Relaxed surfaces of Sr2S2O9H2 (P31)

Miller indices refer to the conventional cell with roughly a = 7.2 Å, c = 13.0 Å. A slab's termination, or an adsorbate's site, needn't be the most stable one. Unless it was free, the lattice is the bulk crystal's, which may come from another functional.

A (10-10) slab (12 H, 54 O, 12 S and 12 Sr atoms), relaxed in r2SCAN with the first 39 atoms held:
90
Lattice="7.1623 0 0 0 13.1008 0 0 0 27.2733" pbc="T T F"
S 2.067 1.044 11.34
Sr 1.996 4.346 11.305
S 1.974 7.619 11.436
Sr 2.027 10.877 11.453
O 0.943 0.112 11.569
O 4.493 4.179 11.69
O 0.858 6.683 11.702
O 4.543 10.709 11.803
S 5.572 3.252 12.1
Sr 5.53 6.51 12.138
S 5.608 9.778 12.229
Sr 5.675 13.08 12.185
O 2.231 1.975 12.476
O 6.746 4.09 12.452
O 2.158 8.545 12.576
O 6.784 10.612 12.609
O 5.153 2.437 13.258
O 5.172 8.942 13.371
O 2.298 4.575 13.903
O 2.404 11.171 13.943
O 3.969 6.342 14.142
O 4.093 12.912 14.155
O 7.09 0.581 14.321
H 0.228 9.783 14.289
H 6.866 4.42 14.416
H 0.546 0.053 14.848
Sr 3.186 2.143 14.83
S 3.068 5.411 14.851
Sr 3.073 8.713 14.931
S 3.198 11.986 14.884
H 6.541 1.049 14.97
O 0.516 9.315 15.089
O 6.719 4.948 15.214
H 0.393 5.416 15.365
H 6.913 8.787 15.361
O 3.828 4.479 15.71
O 2.151 6.245 15.68
O 3.986 11.05 15.718
O 2.306 12.824 15.725
O 0.17 6.331 7.748
O 0.257 12.848 7.779
O 5.71 4.485 7.942
O 5.897 10.927 7.954
H 4.067 9.726 8.249
H 2.522 4.751 8.325
O 4.267 1.741 8.415
O 4.172 8.785 8.437
H 3.696 2.51 8.589
H 4.059 4.593 8.572
S 6.639 5.393 8.648
Sr 6.748 2.022 8.724
S 6.769 11.879 8.674
Sr 6.706 8.63 8.785
O 3.172 4.33 8.898
H 3.919 1.037 8.976
H 3.433 8.516 9.001
O 0.464 4.497 9.327
O 0.628 11.024 9.375
O 5.908 6.22 9.65
O 5.987 12.667 9.669
O 1.778 1.883 10.147
O 1.709 8.461 10.232
O 5.917 2.315 11.012
O 3.279 0.219 11.125
O 5.961 8.855 11.126
O 3.18 6.802 11.203
O 5.262 1.752 16.364
O 5.311 8.401 16.479
O 2.054 2.427 17.065
O 2.324 8.954 17.303
O 6.681 0.069 17.427
Sr 5.59 4.284 17.479
S 5.54 1.014 17.637
O 6.773 6.785 17.592
S 5.537 7.602 17.723
Sr 5.469 10.79 17.74
O 4.434 6.616 17.896
O 4.387 0.144 17.992
Sr 1.917 13.088 18.218
S 1.992 3.215 18.338
O 0.847 4.176 18.27
Sr 1.995 6.539 18.271
O 0.809 10.637 18.258
O 3.199 4.064 18.502
S 2.005 9.773 18.508
O 5.835 1.992 18.675
O 3.118 10.737 18.759
O 5.612 8.527 18.851
O 1.844 2.246 19.425
O 1.795 8.835 19.608

A (10-14) slab (24 H, 108 O, 24 S and 24 Sr atoms), relaxed in r2SCAN with the first 78 atoms held:
180
Lattice="7.1623 0 0 0 28.0574 0 0 0 27.7175" pbc="T T F"
O 6.855 14.995 11.697
O 6.767 0.924 11.771
O 5.172 5.505 11.77
O 0.405 9.899 11.833
O 4.524 14.577 11.809
O 5.153 19.655 11.757
O 0.247 23.925 11.812
O 4.439 0.441 11.889
S 5.572 21.059 11.937
Sr 1.949 28.032 11.939
S 5.608 6.905 11.976
Sr 2.094 13.971 11.979
O 3.138 24.582 11.995
Sr 3.186 18.128 12.231
S 6.649 25.119 12.235
Sr 3.073 4.018 12.295
S 6.779 11.073 12.272
S 5.649 15.215 12.526
Sr 1.996 22.273 12.533
H 3.974 24.668 12.479
S 5.555 1.113 12.593
H 6.913 3.673 12.561
O 4.543 7.716 12.6
Sr 2.027 8.104 12.585
O 4.493 21.855 12.565
O 5.389 16.673 12.699
O 0.388 26.182 12.727
O 5.273 2.559 12.777
O 0.512 12.15 12.751
O 6.746 21.139 12.843
O 0.516 4.16 12.902
H 0.228 5.086 12.942
O 6.784 6.958 12.89
H 4.127 11.651 13.287
O 5.887 10.721 13.406
O 5.732 24.776 13.359
O 2.391 1.947 13.54
O 3.509 12.363 13.508
O 2.318 16.109 13.492
O 5.739 0.538 13.944
O 5.812 14.646 13.88
O 2.298 20.083 13.949
O 2.404 6.04 14.008
H 6.866 19.557 14.051
H 2.96 12.008 14.225
O 3.274 9.51 14.593
O 1.591 0.02 14.666
O 3.986 4.414 14.729
O 0.943 9.092 14.705
O 1.572 14.169 14.654
O 3.828 18.44 14.708
O 3.186 23.496 14.667
S 1.99 15.574 14.834
Sr 5.53 22.547 14.836
O 0.858 23.013 14.785
S 2.027 1.42 14.872
Sr 5.675 8.486 14.875
O 6.719 19.097 14.891
Sr 6.767 12.643 15.127
S 3.068 19.634 15.131
S 3.198 5.588 15.168
Sr 6.654 26.59 15.192
S 2.067 9.73 15.422
Sr 5.577 16.788 15.429
H 0.393 19.183 15.375
O 0.962 2.231 15.496
Sr 5.608 2.619 15.481
O 0.912 16.37 15.461
S 1.974 23.685 15.489
H 3.332 26.245 15.457
O 4.093 6.665 15.647
O 1.808 11.187 15.595
O 3.969 20.697 15.623
O 3.165 15.654 15.739
O 1.691 25.132 15.673
O 3.203 1.473 15.786
O 4.097 26.732 15.798
H 3.809 27.658 15.838
O 2.375 12.975 7.695
O 2.394 27.077 7.716
O 2.364 2.972 8.34
O 2.383 16.981 8.342
O 0.868 6.46 8.839
O 3.3 20.439 8.841
O 0.848 20.638 8.792
H 0.823 3.239 8.897
O 3.32 6.495 8.894
O 1.382 11.12 8.905
O 1.338 25.232 8.884
O 4.117 1.444 9.025
S 1.975 12.488 8.986
O 4.145 15.453 9.007
H 0.875 17.254 8.979
S 1.9 26.611 8.98
Sr 5.621 5.317 9.227
H 3.732 9.195 9.222
O 4.444 9.854 9.197
Sr 5.675 19.348 9.247
O 7.085 3.327 9.309
S 3.209 2.525 9.436
S 3.254 16.545 9.424
O 7.153 17.39 9.412
Sr 0.087 23.342 9.43
Sr 6.983 9.442 9.478
H 4 10.674 9.491
S 2.08 6.763 9.628
S 2.098 20.782 9.595
O 0.826 27.478 9.572
O 0.955 13.365 9.662
Sr 5.435 27.652 9.743
Sr 5.55 13.646 9.756
O 3.164 12.424 9.935
O 4.109 17.693 9.897
H 7.109 2.697 10.038
O 4.046 3.662 9.953
O 2.027 8.235 9.987
O 2.15 22.238 10.001
O 3.018 26.593 10.012
H 7.153 16.776 10.158
O 2.375 2.112 10.612
O 5.963 7.447 10.641
O 2.447 16.171 10.626
O 5.905 21.585 10.587
O 2.065 6.042 10.934
O 1.998 20.012 10.863
O 5.884 25.55 11.04
O 5.993 11.501 11.096
H 3.232 25.098 11.177
H 0.593 6.115 15.369
O 6.883 6.373 15.684
O 2.136 19.318 16.248
O 2.322 5.253 16.32
H 6.698 5.747 16.405
O 5.867 24.527 16.443
O 5.645 10.733 16.502
O 6.201 0.61 16.836
O 2.239 9.148 16.78
O 6.068 14.646 16.763
O 2.193 23.095 16.835
H 3.477 13.994 17.18
O 6.601 4.144 17.362
O 5.694 8.531 17.42
O 5.432 22.42 17.441
O 0.477 13.011 17.461
Sr 1.884 3.064 17.623
Sr 1.804 17.159 17.643
O 6.507 17.935 17.593
O 0.405 26.899 17.638
O 4.408 3.27 17.814
S 5.671 9.995 17.793
S 5.7 23.866 17.768
Sr 3.656 7.378 17.94
O 3.546 13.345 17.893
S 6.843 14.191 17.96
O 4.114 18.199 17.954
Sr 3.515 20.955 18.011
S 6.904 0.12 18.06
Sr 2.077 11.401 18.16
Sr 2.112 25.28 18.222
H 4.427 13.504 18.319
O 0.832 1.069 18.436
S 5.491 4.122 18.408
O 0.637 15.211 18.409
O 4.942 5.504 18.529
O 4.402 10.194 18.548
H 0.649 22.031 18.535
O 6.946 23.963 18.548
O 4.536 24.402 18.492
O 6.857 10.321 18.579
S 5.48 18.359 18.612
O 5.626 19.829 18.837
O 1.026 21.17 18.785
H 0.225 20.615 18.875
O 5.937 13.775 19.019
H 2.701 0.049 19.069
O 3.24 27.306 19.107
H 4.186 27.567 19.11
O 5.979 27.965 19.152
O 6.001 3.63 19.655
O 5.586 17.59 19.819

A (11-20) slab (18 H, 81 O, 18 S and 18 Sr atoms), relaxed in r2SCAN with the first 50 atoms held:
135
Lattice="12.4055 0 0 0 13.1008 0 0 0 25.8312" pbc="T T F"
O 5.988 4.948 10.939
O 0.719 8.545 10.935
H 6.23 8.787 10.969
O 9.375 2.316 11.281
O 3.185 12.912 11.335
O 3.071 6.342 11.385
O 9.508 8.846 11.366
O 1.504 4.575 12.014
O 1.616 11.171 11.996
O 10.834 4.09 12.115
O 10.945 10.612 12.231
Sr 2.737 2.143 12.373
S 9.641 3.252 12.397
S 2.774 11.986 12.414
Sr 9.773 13.08 12.419
S 2.645 5.411 12.45
Sr 9.624 6.51 12.45
Sr 2.69 8.713 12.517
S 9.737 9.778 12.491
O 5.397 1.878 12.575
O 8.501 4.179 12.581
O 7.175 0.209 12.721
O 5.352 8.457 12.729
O 8.602 10.709 12.654
O 3.874 11.05 12.742
O 3.733 4.479 12.814
O 7.134 6.804 12.827
H 12.31 9.783 13.383
S 6.226 1.044 13.491
Sr 6.146 4.346 13.496
O 12.066 0.581 13.561
O 9.858 2.437 13.609
O 2.266 6.245 13.626
S 6.193 7.619 13.621
Sr 6.248 10.877 13.609
O 2.422 12.824 13.588
H 0.459 0.053 13.708
O 9.93 8.942 13.697
H 11.92 4.42 13.755
O 0.554 9.315 13.932
H 0.586 5.416 14.232
O 5.367 0.112 14.252
H 11.915 1.049 14.398
O 6.936 1.975 14.393
O 5.36 6.683 14.409
O 12.191 4.948 14.52
O 6.922 8.545 14.516
H 0.027 8.787 14.55
O 3.172 2.316 14.862
O 9.388 12.912 14.916
O 3.423 2.315 7.71
O 9.278 12.968 7.722
O 8.979 6.419 7.792
O 3.529 8.839 7.783
O 7.882 11.067 8.4
O 7.869 4.371 8.59
O 4.534 4.291 8.66
Sr 9.106 2.117 8.842
S 3.44 3.299 8.796
O 2.182 4.113 8.837
S 8.915 5.383 8.831
S 8.979 11.971 8.766
Sr 3.58 0.033 8.918
O 10.198 4.609 8.915
S 3.505 9.795 8.904
O 2.29 10.662 8.864
O 4.664 10.72 8.894
O 11.622 1.943 9.042
Sr 3.352 6.57 8.965
Sr 8.899 8.716 8.989
O 10.163 11.092 9.037
O 1.004 0.26 9.136
O 0.88 6.787 9.241
O 11.488 8.433 9.209
H 6.057 9.726 9.735
O 5.976 0.714 9.788
S 0.041 1.067 9.916
H 6.724 0.12 9.982
Sr 12.393 4.333 10.008
Sr 0.041 10.88 10.005
O 8.64 12.758 10.006
O 3.597 2.532 10.069
O 8.658 6.097 10.126
S 12.369 7.614 10.069
O 3.526 8.967 10.148
O 6.655 9.07 10.143
H 5.623 4.478 10.17
O 11.579 0.117 10.645
H 5.823 1.204 10.613
H 6.844 5.287 10.635
O 0.74 1.966 10.862
O 11.596 6.666 10.905
O 9.367 6.205 14.976
O 3.247 8.939 14.97
O 4.666 4.081 15.624
O 7.737 4.481 15.581
O 7.796 11.162 15.55
O 4.748 10.713 15.712
Sr 8.987 2.133 15.899
Sr 3.526 -0.001 15.974
S 3.518 3.217 16.001
S 8.896 12.038 16.018
S 8.812 5.378 16.078
Sr 3.481 6.583 16.051
Sr 8.957 8.62 16.061
S 3.638 9.806 16.109
O 11.527 1.824 16.152
O 11.554 8.467 16.245
O 2.389 4.15 16.299
O 1.028 0.309 16.409
O 2.503 10.706 16.485
O 9.977 11.118 16.469
O 9.862 4.461 16.621
O 1.043 6.938 16.567
Sr 12.364 4.425 16.961
H 6.679 10.134 17.047
Sr 0.051 10.938 16.963
O 3.838 2.361 17.144
H 5.574 5.038 17.06
O 8.31 6.305 17.104
O 8.421 12.94 17.084
S 12.394 1.099 17.158
O 4.028 8.92 17.213
S 12.371 7.706 17.269
O 5.55 0.154 17.544
O 5.493 5.892 17.512
H 6.41 6.209 17.548
O 6.944 9.332 17.52
H 6.491 13.023 17.468
H 6.093 8.91 17.706
O 11.605 0.11 17.905
H 5.508 1.057 17.877
O 11.526 6.716 17.947
O 0.586 2.137 18
O 0.528 8.73 18.16

A (10-10) slab (12 H, 54 O, 12 S and 12 Sr atoms), relaxed in r2SCAN with the first 37 atoms held:
90
Lattice="7.1623 0 0 0 13.1008 0 0 0 29.1153" pbc="T T F"
O 6.746 4.09 11.939
O 2.231 1.975 11.963
O 2.158 8.545 12.063
O 6.784 10.612 12.096
O 5.153 2.437 12.746
O 5.172 8.942 12.858
O 2.298 4.575 13.39
O 2.404 11.171 13.43
O 3.969 6.342 13.629
O 4.093 12.912 13.643
O 7.09 0.581 13.808
H 0.228 9.783 13.776
H 6.866 4.42 13.903
H 0.546 0.053 14.335
Sr 3.186 2.143 14.317
S 3.068 5.411 14.339
Sr 3.073 8.713 14.418
S 3.198 11.986 14.371
H 6.541 1.049 14.457
O 0.516 9.315 14.576
O 6.719 4.948 14.701
H 6.913 8.787 14.848
H 0.393 5.416 14.852
O 3.828 4.479 15.198
O 2.151 6.245 15.167
O 3.986 11.05 15.205
O 2.306 12.824 15.213
O 5.389 1.878 15.822
O 5.273 8.457 15.933
O 2.318 2.316 16.691
O 6.855 0.209 16.838
O 2.391 8.846 16.831
O 6.767 6.804 16.91
S 5.649 1.044 17.03
Sr 5.577 4.346 16.995
S 5.555 7.619 17.126
Sr 5.608 10.877 17.143
H 0.328 4.145 8.063
O 0.13 4.26 8.995
H 6.816 3.448 9.26
O 2.001 1.956 9.605
O 1.818 8.577 9.722
O 5.909 2.341 10.476
O 5.919 8.889 10.586
O 3.321 0.187 10.689
O 3.168 6.776 10.689
S 2.134 1.081 10.768
O 0.965 0.147 10.897
Sr 1.945 4.33 10.889
S 1.989 7.675 10.861
Sr 2.043 10.875 11.006
O 0.833 6.754 11.065
O 4.491 4.201 11.181
O 4.54 10.756 11.321
S 5.565 3.254 11.579
Sr 5.52 6.585 11.632
Sr 5.706 0.031 11.721
S 5.598 9.781 11.699
O 4.519 0.129 17.28
O 0.908 4.162 17.381
O 4.437 6.697 17.401
O 0.953 10.665 17.592
S 2.015 3.266 17.784
Sr 1.958 6.478 17.807
S 2.084 9.777 17.936
Sr 2.083 13.071 17.898
O 3.177 4.117 18.1
O 5.813 1.98 18.167
O 3.25 10.641 18.225
O 5.758 8.551 18.266
O 1.625 2.444 18.956
O 1.744 8.938 19.124
O 6.035 4.672 19.507
O 5.922 11.342 19.572
O 0.65 6.311 19.927
O 0.574 12.943 19.941
O 3.268 13.098 20.201
H 4.216 10.268 20.323
Sr 6.797 2.303 20.395
Sr 6.705 8.747 20.527
H 3.503 8.945 20.523
S 6.725 5.488 20.555
S 6.683 12.109 20.596
H 4.148 13.008 20.614
O 4.256 9.454 20.847
H 2.616 12.81 20.847
O 5.808 6.454 21.182
O 5.789 13.088 21.271
O 0.12 4.516 21.515
O 0.112 11.133 21.519

A (10-12) slab (18 H, 81 O, 18 S and 18 Sr atoms), relaxed in r2SCAN with the first 48 atoms held:
135
Lattice="7.1623 0 0 0 18.0424 0 0 0 28.8246" pbc="T T F"
Sr 3.186 11.1 12.117
Sr 6.654 2.023 12.204
H 3.809 3.241 12.473
H 3.332 1.781 12.566
O 6.855 7.962 12.617
O 4.097 2.351 12.732
O 3.186 16.966 12.701
O 4.524 7.602 12.857
O 5.389 9.872 13.028
O 0.858 16.546 12.968
O 1.691 0.796 13.128
O 2.298 13.503 13.116
O 5.985 4.487 13.177
Sr 2.094 7.082 13.212
Sr 5.53 16.121 13.165
S 5.649 8.436 13.331
H 6.866 13.037 13.382
S 1.974 17.409 13.418
O 5.972 0.46 14.047
O 2.318 9.593 13.96
O 6.719 12.872 14.325
O 0.405 3.179 14.382
S 6.779 4.432 14.42
O 3.828 12.19 14.363
S 3.068 13.458 14.38
O 0.512 5.605 14.528
O 3.969 14.621 14.505
O 5.812 8.331 14.796
H 0.393 13.108 14.756
O 2.158 17.298 14.883
H 4.127 5.305 15.197
O 3.509 6.05 15.177
S 1.99 9.517 15.402
S 5.608 0.389 15.478
O 5.887 4.462 15.608
Sr 5.577 10.858 15.576
O 2.151 13.493 15.554
Sr 2.027 1.72 15.671
O 1.572 8.129 15.682
O 0.912 10.472 15.74
O 5.172 17.04 15.732
O 4.543 1.358 15.809
H 2.96 5.944 15.97
O 3.165 9.883 16.234
O 6.784 0.733 16.327
Sr 6.767 6.835 16.621
Sr 3.073 15.8 16.708
H 0.228 17.018 16.977
O 1.035 6.57 7.423
H 0.274 6.088 7.803
H 1.004 7.454 7.82
Sr 3.504 6.162 7.928
O 4.515 3.597 7.971
O 6.963 3.363 8.064
O 0.934 11.844 8.147
O 3.351 11.961 8.282
O 2.681 8.545 8.525
O 5.868 5.469 8.605
S 5.772 3.947 8.681
O 2.032 13.964 8.658
Sr 5.732 11.542 8.837
S 2.082 12.504 8.804
O 5.903 17.86 8.802
Sr 2.011 2.282 8.9
H 4.419 0.26 9.277
O 5.959 13.91 9.515
O 3.523 0.53 9.627
O 2.437 4.747 9.554
S 3.319 8.629 9.855
O 6.919 9.457 9.87
O 0.53 16.654 9.917
O 4.122 7.363 9.963
O 4.207 9.784 9.999
S 6.769 17.778 9.974
O 0.419 1.012 10.082
O 5.68 3.618 10.124
H 0.705 9.365 10.052
O 1.985 12.228 10.297
H 3.432 0.042 10.454
H 6.505 9.306 10.729
O 2.313 8.682 10.943
S 5.513 13.827 10.903
S 2.056 4.704 10.992
Sr 1.817 14.851 10.989
O 1.584 3.331 11.249
Sr 5.677 5.998 11.247
O 5.119 12.411 11.174
O 4.391 14.741 11.206
O 5.946 17.766 11.225
O 1.006 5.7 11.266
O 3.224 5.026 11.843
O 6.629 14.199 11.827
O 3.244 3.656 17.015
O 6.706 12.642 17.211
H 6.97 15.544 17.158
O 0.574 16.137 17.163
O 4.348 12.337 17.316
Sr 5.671 2.866 17.53
O 0.961 3.23 17.52
O 1.767 5.529 17.496
O 6.099 9.159 17.495
O 5.291 14.56 17.684
O 2.563 0.3 17.818
S 2.096 4.122 17.814
Sr 1.885 11.982 17.799
H 3.454 8.736 17.927
S 5.48 13.083 17.906
O 5.746 5.279 18.605
O 2.343 14.439 18.635
O 0.418 7.808 18.768
O 3.576 8.257 18.763
S 6.811 9.119 18.81
O 0.613 10.199 18.949
S 3.413 0.261 19.02
O 4.394 1.409 18.995
O 4.166 17.044 19.039
H 4.415 8.609 19.166
O 2.42 4.087 19.263
O 5.556 12.859 19.353
Sr 2.148 6.635 19.833
O 5.837 9.067 19.895
S 5.837 4.984 20.059
S 1.951 14.251 20.08
O 5.931 3.468 20.17
Sr 5.386 15.115 20.158
O 2.64 0.483 20.263
O 1.738 12.811 20.254
O 0.71 15.016 20.368
O 4.566 5.351 20.743
O 7.02 5.578 20.673
Sr 3.605 2.763 20.892
O 3.062 14.757 20.924
H 1.116 1.565 21.061
H 0.391 2.926 21.079
O 1.122 2.432 21.495

A (01-14) slab (24 H, 108 O, 24 S and 24 Sr atoms), relaxed in r2SCAN with the first 80 atoms held:
180
Lattice="7.1623 0 0 0 28.0574 0 0 0 28.7277" pbc="T T F"
H 3.809 20.505 12.025
O 3.969 13.283 12.102
O 4.093 27.333 12.091
H 0.546 0.001 12.201
O 1.572 5.194 12.247
O 5.812 4.286 12.29
O 5.739 18.413 12.319
O 1.591 19.301 12.339
Sr 1.996 9.843 12.543
S 5.649 2.847 12.583
S 5.555 16.973 12.606
Sr 2.027 23.994 12.629
O 4.097 20.994 12.812
O 2.306 0.623 12.902
O 4.493 10.105 12.87
O 2.151 14.598 12.907
O 4.543 24.225 12.941
O 6.855 2.287 13.232
Sr 6.767 6.446 13.24
O 6.767 16.4 13.225
O 6.746 10.738 13.304
S 3.068 13.476 13.257
Sr 6.654 20.574 13.271
S 3.198 27.545 13.25
H 3.332 20.988 13.406
O 6.784 24.892 13.403
O 4.524 2.615 13.514
H 0.393 13.932 13.492
O 2.404 26.333 13.532
O 2.298 12.247 13.553
O 4.439 16.77 13.558
O 6.719 13.581 13.836
Sr 2.094 3.097 13.919
S 5.572 10.036 13.881
H 6.866 12.628 13.93
Sr 1.949 17.075 13.914
S 5.608 24.167 13.963
O 1.808 7.653 14.178
O 5.9 8.626 14.196
O 1.691 21.794 14.204
H 2.96 6.059 14.274
O 5.972 22.769 14.279
O 3.509 5.267 14.384
O 3.828 13.801 14.482
O 3.986 27.846 14.467
H 0.228 25.99 14.921
O 0.512 4.761 14.987
O 0.388 18.768 14.999
H 4.127 5.486 15.097
O 5.153 10.679 15.143
O 2.231 9.771 15.186
O 2.158 23.898 15.215
O 5.172 24.786 15.235
Sr 5.577 15.328 15.439
Sr 5.608 1.421 15.526
S 2.067 8.332 15.479
S 1.974 22.458 15.502
O 0.516 26.479 15.708
O 0.962 1.652 15.837
O 5.887 6.108 15.798
O 0.912 15.59 15.767
O 5.732 20.083 15.803
S 6.779 4.973 16.147
O 3.274 7.772 16.128
Sr 3.186 11.931 16.137
O 3.186 21.885 16.122
O 3.165 16.223 16.201
S 6.649 18.961 16.153
Sr 3.073 26.059 16.167
O 3.203 2.319 16.3
H 6.913 26.473 16.302
O 5.985 3.76 16.428
O 0.943 8.1 16.41
O 5.879 17.732 16.449
H 3.974 19.417 16.389
O 0.858 22.256 16.454
O 3.138 19.066 16.732
Sr 5.675 8.582 16.816
S 1.99 15.521 16.778
Sr 5.53 22.56 16.811
H 6.687 5.569 7.122
O 6.678 4.736 7.606
H 0.348 4.746 8.105
O 1.495 11.09 8.478
O 1.878 24.875 8.51
O 7.153 21.293 9.095
O 6.772 7.166 9.236
O 2.578 13.096 9.343
O 2.612 26.962 9.493
S 1.888 11.807 9.654
S 2.226 25.524 9.738
Sr 5.703 19.241 9.833
Sr 5.47 4.961 9.892
O 6.222 23.365 9.983
O 0.724 4.47 10.069
O 5.73 9.201 10.065
O 0.881 18.625 10.1
O 0.471 14.891 10.243
O 3.027 5.136 10.277
S 6.833 22.078 10.291
S 6.393 7.95 10.41
H 0.405 13.922 10.372
O 2.848 11.028 10.512
O 0.677 12.118 10.528
O 3.2 19.254 10.49
O 3.372 24.879 10.459
Sr 3.02 0.91 10.56
Sr 2.985 15.107 10.568
O 1.096 25.506 10.736
H 2.414 7.382 10.847
H 6.955 15.312 10.793
Sr 5.364 11.422 10.922
S 1.89 4.503 10.969
O 5.826 21.222 11.046
Sr 5.755 25.509 11.014
S 1.985 18.644 11.065
O 5.439 7.048 11.197
O 0.804 22.24 11.24
O 5.362 2.183 11.272
O 2.264 3.099 11.317
H 3.889 7.644 11.251
O 2.992 8.019 11.272
O 0.352 8.189 11.349
O 5.267 16.286 11.313
O 2.306 17.222 11.427
O 7.153 28.008 11.402
H 6.589 0.737 11.456
H 3.282 18.112 16.787
S 2.036 1.608 16.862
O 2.265 14.107 17.106
O 2.366 0.208 17.204
O 0.45 5.274 17.328
O 5.359 27.495 17.302
O 5.083 13.241 17.351
O 0.285 19.251 17.365
O 5.645 15.445 18.05
O 1.588 16.19 18.043
O 4.054 24.368 18
O 1.6 2.268 18.123
O 3.894 10.326 18.05
O 5.687 1.627 18.2
O 1.769 11.406 18.163
O 1.886 25.362 18.216
H 0.218 10.76 18.324
Sr 2.002 20.993 18.309
O 6.54 10.266 18.351
Sr 2.021 6.956 18.511
S 5.55 0.184 18.582
O 4.638 7.031 18.63
H 5.844 10.861 18.65
S 5.364 14.062 18.551
O 4.472 20.943 18.637
H 2.486 3.787 18.753
Sr 6.696 17.44 18.873
S 2.906 24.501 18.947
Sr 6.825 3.641 18.987
S 2.742 10.529 18.964
O 6.755 21.493 19.017
O 2.331 23.198 19.249
O 2.103 9.265 19.296
O 6.558 13.565 19.263
O 6.787 27.819 19.266
O 2.421 4.532 19.378
O 4.39 0.027 19.466
Sr 1.848 13.48 19.549
O 4.212 14.127 19.464
O 6.82 6.523 19.597
Sr 2.035 27.389 19.554
H 3.346 4.636 19.727
S 5.569 20.844 19.666
S 5.349 6.462 19.836
O 4.998 4.98 19.866
H 2.134 16.343 19.87
O 5.875 19.379 19.856
O 3.083 11.327 20.143
O 3.257 25.262 20.153
O 1.555 16.128 20.62
O 5.199 21.446 20.914
O 4.917 7.111 21.041
H 1.981 16.469 21.413

A (10-13) slab (18 H, 81 O, 18 S and 18 Sr atoms), relaxed in r2SCAN with the first 60 atoms held:
135
Lattice="7.1623 0 0 3.5812 22.7574 0 0 0 27.4137" pbc="T T F"
O 0.962 3.604 11.507
O 6.767 19.519 11.549
H 7.708 7.594 11.687
O 4.439 19.055 11.727
Sr 10.235 22.655 11.675
O 7.09 8.329 11.816
Sr 9.112 18.599 11.837
O 3.203 2.89 11.891
O 2.306 6.687 11.923
O 2.231 10.64 11.894
H 6.913 22.346 11.983
H 3.809 1.038 12.18
O 7.41 14.509 12.233
O 4.097 0.115 12.258
O 3.138 15.184 12.33
S 5.555 19.811 12.34
O 5.273 21.269 12.338
S 6.649 15.748 12.5
H 6.541 8.067 12.572
O 5.153 10.266 12.722
S 5.572 11.682 12.722
H 3.974 15.33 12.799
O 7.551 16.864 12.853
O 5.985 2.121 13.116
O 4.493 12.551 13.243
Sr 9.158 12.962 13.158
O 9.553 20.759 13.173
O 6.855 5.637 13.255
O 4.524 5.237 13.419
Sr 3.186 8.812 13.386
O 6.746 11.877 13.61
Sr 2.094 4.657 13.665
O 5.732 15.55 13.659
O 5.739 19.412 13.753
O 0.405 0.6 14.039
S 5.649 5.961 14.05
O 5.389 7.428 14.036
S 6.779 1.82 14.324
O 8.753 18.991 14.535
S 9.189 20.405 14.561
O 0.512 2.949 14.662
O 2.298 10.97 14.842
O 2.318 6.971 14.894
H 6.866 10.461 15.009
Sr 5.608 21.672 15.013
O 3.186 14.447 15.119
O 8.124 21.29 15.077
Sr 6.654 17.583 15.246
H 4.127 2.522 15.258
O 8.02 13.983 15.298
O 3.509 3.257 15.387
Sr 5.53 13.527 15.407
O 5.887 1.615 15.494
O 5.812 5.568 15.465
O 10.365 20.575 15.462
H 3.332 17.274 15.553
O 3.828 9.437 15.803
O 4.097 17.801 15.829
H 3.809 18.724 15.751
O 6.719 10.113 15.901
O 9.626 17.008 7.817
O 9.483 21.11 7.946
O 4.489 1.359 8
O 6.916 1.529 7.974
H 7.823 21.261 8.352
Sr 2.07 0.781 8.471
S 5.674 1.959 8.631
O 5.586 3.434 8.673
O 3.924 19.534 8.823
O 6.935 21.263 8.788
S 9.122 16.756 9.134
S 10.303 20.759 9.085
O 8.536 15.382 9.238
O 4.085 21.845 9.474
O 2.382 3.019 9.604
O 2.437 7.398 9.604
O 8.051 17.706 9.585
Sr 5.507 18.05 9.643
H 7.179 21.043 9.695
O 3.381 10.745 9.754
O 8.085 10.8 9.811
Sr 7.245 13.619 9.916
O 5.704 1.533 10.096
Sr 5.665 9.603 10.243
O 3.065 16.869 10.171
O 9.442 20.546 10.312
O 4.06 5.792 10.484
S 2.192 11.155 10.494
O 2.169 12.66 10.646
S 3.204 6.947 10.736
S 2.021 2.712 10.979
O 1.59 1.286 11.055
Sr 5.491 3.863 11.079
O 4.116 8.083 11.221
O 5.908 12.035 11.326
O 5.878 16.035 11.278
H 3.212 15.629 11.462
O 8.86 16.228 15.788
S 9.126 14.773 15.859
H 2.917 2.938 16.085
S 3.083 10.689 16.052
S 2.047 6.681 16.332
H 7.601 10.148 16.308
O 4.048 11.791 16.347
O 1.656 5.237 16.405
Sr 5.589 7.881 16.448
O 6.296 19.741 16.73
O 3.093 0.534 16.788
Sr 6.963 3.768 16.754
O 8.065 7.487 16.828
Sr 9.084 22.376 17.026
O 3.258 6.916 17.135
O 5.623 15.587 17.092
O 2.216 10.613 17.253
O 9.31 14.462 17.307
O 4.403 22.669 17.26
O 1.497 2.22 17.513
O 7.783 18.107 17.638
S 1.939 0.805 17.727
S 7.108 19.421 17.94
O 5.593 13.385 18.063
Sr 2.716 16.947 18.098
O 8.177 20.429 18.148
S 5.617 14.866 18.391
Sr 3.208 12.683 18.514
O 2.314 0.565 19.094
H 7.435 12.346 19.06
O 4.321 15.136 19.092
O 3.664 18.951 19.098
H 4.629 19.193 19.116
O 6.269 19.299 19.124
H 3.141 19.758 19.113
O 6.77 15.178 19.221
O 8.085 12.825 19.589
H 7.684 13.727 19.586
